KHSe (P21/m)

This crystal was modelled from RbHSe (P21/m; itself a constructed crystal) by replacing Rb by K.

PBEsol: plane-wave DFT (our DFT code), gave the structure
HSE06: hybrid DFT (our DFT code), relaxed for itself
PET-MAD-S 1.6: machine-learned potential, relaxed for itself
r2SCAN: meta-GGA DFT (VASP), relaxed for itself

Computing times, on virtual CPUs of a shared AMD EPYC server
Method | k-points | One run
PBEsol (our DFT code) | 6×5×4 | 18 s on 1 CPU
r2SCAN (VASP) | 6×5×4 | not given
HSE06 (our DFT code) | 4×3×3 | 35 s on 1 CPU
PBE0 (our DFT code) | 4×3×3 | 54 s on 1 CPU
RPA@r2SCAN (VASP) | n/a | not given
PET-MAD-S 1.6 | n/a | under 1 s on 1 CPU
One run is the wall time to compute the 6-atom cell from scratch, at fixed geometry with those k-points, plus any analysis of its bands, orbitals and charges, which differs between methods. Semilocal runs correct the energies, forces and stresses of HSE06 (our DFT code) and PBE0 (our DFT code) for a coarse k-mesh, and a single run's time leaves them out. The RPA's time for a cell covers about twenty starts of its program, on the primitive cell and several k-meshes, which count as one run.

The HSE06 k-mesh is coarse, which can put its gap about 0.05 eV off.

Property | PBEsol | HSE06 | PET-MAD-S 1.6 | r2SCAN
Band gap (eV) | 2.54 | 3.68 | n/a | 3.27
Formation energy (eV/atom) | −0.689 | −0.772 | −0.823 | −0.825
Volume per atom (Å³) | 24.62 | 26.50 | 25.69 | 25.73
Mean static permittivity | 6.4 | n/a | n/a | n/a
Bulk modulus (GPa) | 14 | 12 | 14 | 14
Harmonic-mean electron mass (m_e) | 0.327 | 0.349 | n/a | 0.367
Harmonic-mean hole mass (m_e) | 0.72 | 0.91 | n/a | 0.91
Long-wavelength refractive index | 1.84 | n/a | n/a | n/a
Shear modulus (GPa) | 6 | 5 | 9 | 6
Debye temperature from elasticity (K) | 171 | 164 | 214 | 177

In PBEsol the gap is direct; the valence edge is mainly Se p; the conduction edge is mainly K s and Se s. Local-orbital LDA in the program SIESTA has no result, as it relaxes the parent to another structure. Local-orbital LDA in the program CP2K has no result, as it relaxes the parent to another structure. The cohesive energies that follow leave out zero-point motion and spin-orbit coupling. Auxiliary-field quantum Monte Carlo (AFQMC, in our DFT code with VASP) gives a cohesive energy of 2.76 ± 0.05 eV/atom at the PBEsol geometry, while PBEsol gives 2.77, r2SCAN gives 2.73, Hartree-Fock gives 1.83 and the RPA on Hartree-Fock's orbitals gives 2.55.

At 0 K, PBEsol finds no imaginary vibration at the zone centre. The RPA's numerical error is about 5 meV per atom in a crystal with a clear gap and 15 in one without, or at times three times that, so it doesn't resolve smaller differences. In RPA@r2SCAN (VASP), at the PBEsol geometry and so with some strain energy, this crystal's formation energy from the elements is −0.818 eV/atom.

Monoclinic, P21/m (No. 11), with a = 4.177 Å, b = 5.328 Å, c = 6.720 Å, β = 99.0°
H 2e (0.420, 3/4, 0.136)
Se 2e (0.242, 1/4, 0.754)
K 2e (0.249, 1/4, 0.256)